Relaxed structures: P42/mnm TaO2(100) on P-3m1 AgScSe2(10-10)

7 cells of TaO2(100) on 4 of AgScSe2(10-10), with [01-2] along [1-21-3]; the film is strained by +2.8% and +0.8% in the plane and −2.6% along its normal. The learned potential PET-MAD placed the film on the substrate, for up to three pairs of terminations. DFT then relaxed up to 6 Å on each side of the interface, with the rest of the substrate held and the rest of the film rigid, and the same atoms of each slab alone.

The interface (28 Ag, 70 O, 28 Sc, 56 Se and 35 Ta atoms), relaxed in r2SCAN+rVV10:
217
Lattice="3.8851 6.591 0 -11.6552 6.591 0 0 0 50.4" pbc="T T F"
Se -1.942 1.601 7.561
Se -9.712 8.192 7.561
Se -5.827 8.192 7.561
Se -1.942 8.192 7.561
Sc -3.886 2.927 8.743
Sc -0.001 2.927 8.743
Sc -7.771 9.518 8.743
Sc -3.886 9.518 8.743
Ag -7.774 6.527 8.801
Ag -3.889 6.527 8.801
Ag -0.004 6.527 8.801
Ag -7.774 13.118 8.801
Se -5.83 4.685 9.655
Se -1.944 4.685 9.655
Se 1.941 4.685 9.655
Se -5.83 11.276 9.655
Se 0 1.694 11.039
Se -7.77 8.285 11.039
Se -3.885 8.285 11.039
Se 0 8.285 11.039
Sc -1.943 3.292 12.04
Sc 1.942 3.292 12.04
Ag -9.715 6.482 11.979
Ag -5.83 6.482 11.979
Ag -1.945 6.482 11.979
Ag 1.94 6.482 11.979
Sc -5.828 9.883 12.04
Sc -1.943 9.883 12.04
Se -7.77 4.833 13.152
Se -3.885 4.833 13.152
Se 0 4.833 13.152
Se -7.77 11.424 13.152
Se -1.942 1.758 14.274
Se -9.713 8.349 14.274
Se -5.828 8.349 14.274
Se -1.943 8.349 14.274
Ag 0 0 15.395
Sc -3.885 3.295 15.395
Sc 0 3.295 15.395
Ag -7.77 6.591 15.395
Ag -3.885 6.591 15.395
Ag 0 6.591 15.395
Sc -7.77 9.886 15.395
Sc -3.885 9.886 15.395
Se -5.828 4.833 16.517
Se -1.943 4.833 16.517
Se 1.942 4.833 16.517
Se -5.828 11.424 16.517
Se 0 1.758 17.638
Se -7.77 8.349 17.638
Se -3.885 8.349 17.638
Se 0 8.349 17.638
Sc -5.828 3.296 18.76
Sc -1.942 3.295 18.76
Sc 1.943 3.295 18.76
Ag -9.713 6.591 18.76
Ag -5.828 6.591 18.76
Ag -1.943 6.591 18.76
Ag 1.942 6.591 18.76
Sc -5.828 9.886 18.76
Se -7.77 4.833 19.881
Se -3.885 4.833 19.881
Se 0 4.833 19.881
Se -7.77 11.424 19.881
Se -1.942 1.758 21.003
Se -9.713 8.349 21.003
Se -5.828 8.349 21.003
Se -1.943 8.349 21.003
Ag 0 0 22.124
Sc -3.885 3.295 22.124
Sc 0 3.295 22.124
Ag -7.77 6.591 22.124
Ag -3.885 6.591 22.124
Ag 0 6.591 22.124
Sc -7.77 9.886 22.124
Sc -3.885 9.886 22.124
Se -5.828 4.833 23.246
Se -1.943 4.833 23.246
Se 1.942 4.833 23.246
Se -5.828 11.424 23.246
Se 0 1.758 24.367
Se -7.77 8.349 24.367
Se -3.885 8.349 24.367
Se 0 8.349 24.367
Sc -1.947 3.347 25.444
Sc 1.928 3.288 25.422
Sc -5.839 3.337 25.485
Ag -9.63 6.594 25.477
Ag -5.911 6.603 25.493
Ag 1.962 6.678 25.469
Sc -5.799 9.886 25.454
Ag -1.935 6.705 25.59
Se -3.872 4.935 26.529
Se 0.044 4.899 26.468
Se -7.783 11.444 26.536
Se -7.804 4.792 26.62
Se -9.785 8.368 27.73
Se -1.929 1.989 27.836
Se -5.85 8.391 27.814
Se -1.908 8.583 27.857
Ag 0.109 6.785 28.437
Ag 3.591 6.652 28.628
Ag -3.828 6.752 28.626
Sc -7.841 9.926 28.639
Ag -7.869 6.681 28.662
Sc 0.061 3.562 28.829
Sc -3.841 3.608 28.884
Sc -3.947 9.932 29.076
Se -5.979 5.06 29.831
Se -1.748 5.35 29.789
Se -5.985 11.555 29.865
Se 2.265 4.751 30.146
O -0.127 3.216 30.746
O -3.874 3.115 30.886
O 0.786 7.15 31.029
O -9.473 8.032 30.972
O -4.362 9.103 30.954
O -3.872 6.515 31.281
Ta 0.176 5.3 31.573
Ta -4.444 4.776 31.962
Ta 1.26 2.865 32.052
O -7.981 5.732 32.136
Ta -9.748 6.566 32.151
Ta -5.152 10.533 32.229
Ta 0.126 8.363 32.274
Ta -4.65 7.808 32.423
O 0.352 1.252 32.89
O -0.842 6.789 32.907
O -6.274 8.881 32.914
O -6.761 11.542 33.019
O -5.114 3.139 33.128
O -0.073 4.038 33.131
O -5.542 6.062 33.086
O -2.918 4.856 33.189
O -2.284 2.173 33.345
O 2.031 5.924 33.263
O -8.914 9.821 33.27
O -3.24 7.988 33.614
O -3.818 10.535 33.678
O -8.976 7.095 33.826
Ta -7.242 5.926 34.289
Ta -1.006 0.835 34.361
Ta -1.571 3.842 34.432
Ta -2.12 6.368 34.427
Ta -7.7 8.561 34.41
Ta -8.303 11.474 34.366
Ta -2.354 9.558 34.818
O -0.2 2.536 35.439
O -5.914 4.792 35.425
O -6.362 7.392 35.439
O -1.31 7.98 35.419
O -6.86 10.156 35.429
O -0.754 5.396 35.511
O -7.428 12.973 35.473
O -3.614 6.391 35.732
O 1.425 7.34 35.741
O -2.902 3.507 35.829
O 1.998 4.442 35.762
O -8.556 5.44 35.783
O -9.034 8.338 35.925
O -3.965 9.207 35.922
Ta 1.203 2.876 36.811
Ta -4.347 4.759 36.811
Ta 0.648 5.7 36.811
Ta -9.898 6.642 36.811
Ta -4.902 7.584 36.811
Ta 0.093 8.525 36.811
Ta -5.457 10.408 36.811
O 0.448 1.262 37.909
O -5.102 3.145 37.909
O -0.107 4.087 37.909
O -5.657 5.97 37.909
O -0.662 6.911 37.909
O -6.212 8.795 37.909
O -6.767 11.619 37.909
O -2.377 2.197 38.21
O -2.932 5.022 38.21
O 2.063 5.964 38.21
O -8.482 6.905 38.21
O -3.487 7.847 38.21
O -9.037 9.73 38.21
O -4.042 10.671 38.21
Ta -0.998 0.999 39.212
Ta -1.553 3.824 39.212
Ta -7.103 5.707 39.212
Ta -2.108 6.649 39.212
Ta -7.658 8.532 39.212
Ta -2.663 9.474 39.212
Ta -8.213 11.357 39.212
O -0.233 2.615 40.343
O -5.783 4.498 40.343
O -0.788 5.44 40.343
O -6.338 7.323 40.343
O -1.343 8.264 40.343
O -6.893 10.148 40.343
O -7.448 12.972 40.343
O -2.877 3.571 40.757
O 2.118 4.513 40.757
O -8.427 5.454 40.757
O -3.432 6.396 40.757
O 1.563 7.338 40.757
O -8.982 8.279 40.757
O -3.987 9.221 40.757
Ta 1.207 2.872 41.561
Ta -4.343 4.755 41.561
Ta 0.652 5.696 41.561
Ta -9.893 6.638 41.561
Ta -4.898 7.579 41.561
Ta 0.097 8.521 41.561
Ta -5.453 10.404 41.561
O -4.388 3.277 42.819
O 0.608 4.219 42.819
O -4.943 6.102 42.819
O 0.052 7.044 42.819
O -10.493 7.985 42.819
O -5.498 8.927 42.819
O -6.053 11.752 42.819

The strained slab of P42/mnm TaO2(100) alone (70 O and 35 Ta atoms), relaxed in r2SCAN+rVV10:
105
Lattice="3.8851 6.591 0 -11.6552 6.591 0 0 0 25.6" pbc="T T F"
O -4.056 3.382 6.693
O -9.323 5.372 6.774
O -9.879 8.069 6.754
O 0.979 7.219 7.043
O 1.604 4.421 7.061
O -4.075 6.329 7.057
O -4.56 9.166 7.073
Ta 1.23 2.743 8.023
Ta -5.508 10.589 8.05
Ta -4.393 4.654 8.114
Ta 0.036 8.643 8.082
Ta 0.836 5.737 8.16
Ta -9.805 6.689 8.244
Ta -4.744 7.655 8.181
O -0.212 4.082 8.803
O -5.353 3.046 8.937
O -5.761 6.027 8.914
O -0.739 6.863 8.895
O -6.318 8.819 8.864
O -6.976 11.664 8.941
O 0.271 1.235 8.96
O -2.371 2.223 9.306
O -2.941 5.051 9.304
O -9.043 9.71 9.297
O -4.079 10.745 9.314
O -8.332 6.958 9.355
O 2.129 6.027 9.488
O -3.394 7.847 9.47
Ta -1.57 3.858 10.398
Ta -1.021 1.17 10.518
Ta -7.064 5.625 10.468
Ta -2.051 6.532 10.477
Ta -7.658 8.67 10.459
Ta -2.725 9.628 10.504
Ta -8.216 11.244 10.496
O -11.361 6.434 11.449
O -6.297 7.355 11.433
O -1.349 8.247 11.431
O -0.156 2.688 11.463
O -5.707 4.54 11.53
O -0.693 5.448 11.46
O -6.795 10.182 11.502
O -2.993 3.571 11.793
O 1.994 4.54 11.812
O -8.529 5.506 11.804
O -3.515 6.396 11.809
O 1.45 7.345 11.802
O -9.083 8.266 11.781
O -4.12 9.184 11.797
Ta 1.241 2.906 12.873
Ta -4.309 4.789 12.873
Ta 0.686 5.73 12.873
Ta -9.859 6.672 12.873
Ta -4.864 7.613 12.873
Ta 0.131 8.555 12.873
Ta -5.419 10.438 12.873
O 0.486 1.292 13.971
O -5.064 3.175 13.971
O -0.069 4.117 13.971
O -5.619 6 13.971
O -0.624 6.941 13.971
O -6.174 8.825 13.971
O -6.729 11.649 13.971
O -2.338 2.227 14.272
O -2.893 5.052 14.272
O 2.102 5.993 14.272
O -8.444 6.935 14.272
O -3.448 7.877 14.272
O -8.998 9.76 14.272
O -4.003 10.701 14.272
Ta -0.959 1.029 15.274
Ta -1.515 3.854 15.274
Ta -7.065 5.737 15.274
Ta -2.07 6.679 15.274
Ta -7.62 8.562 15.274
Ta -2.625 9.503 15.274
Ta -8.175 11.386 15.274
O -0.195 2.645 16.405
O -5.745 4.528 16.405
O -0.75 5.47 16.405
O -11.295 6.411 16.405
O -6.3 7.353 16.405
O -1.305 8.294 16.405
O -6.855 10.178 16.405
O -2.839 3.601 16.819
O 2.156 4.543 16.819
O -8.389 5.484 16.819
O -3.394 6.426 16.819
O 1.601 7.367 16.819
O -8.944 8.309 16.819
O -3.949 9.251 16.819
Ta 1.246 2.901 17.622
Ta -4.304 4.785 17.622
Ta 0.691 5.726 17.622
Ta -9.855 6.668 17.622
Ta -4.86 7.609 17.622
Ta 0.136 8.551 17.622
Ta -5.415 10.434 17.622
O -4.349 3.307 18.881
O 0.646 4.249 18.881
O -4.904 6.132 18.881
O 0.091 7.073 18.881
O -10.454 8.015 18.881
O -5.459 8.957 18.881
O -6.014 11.781 18.881
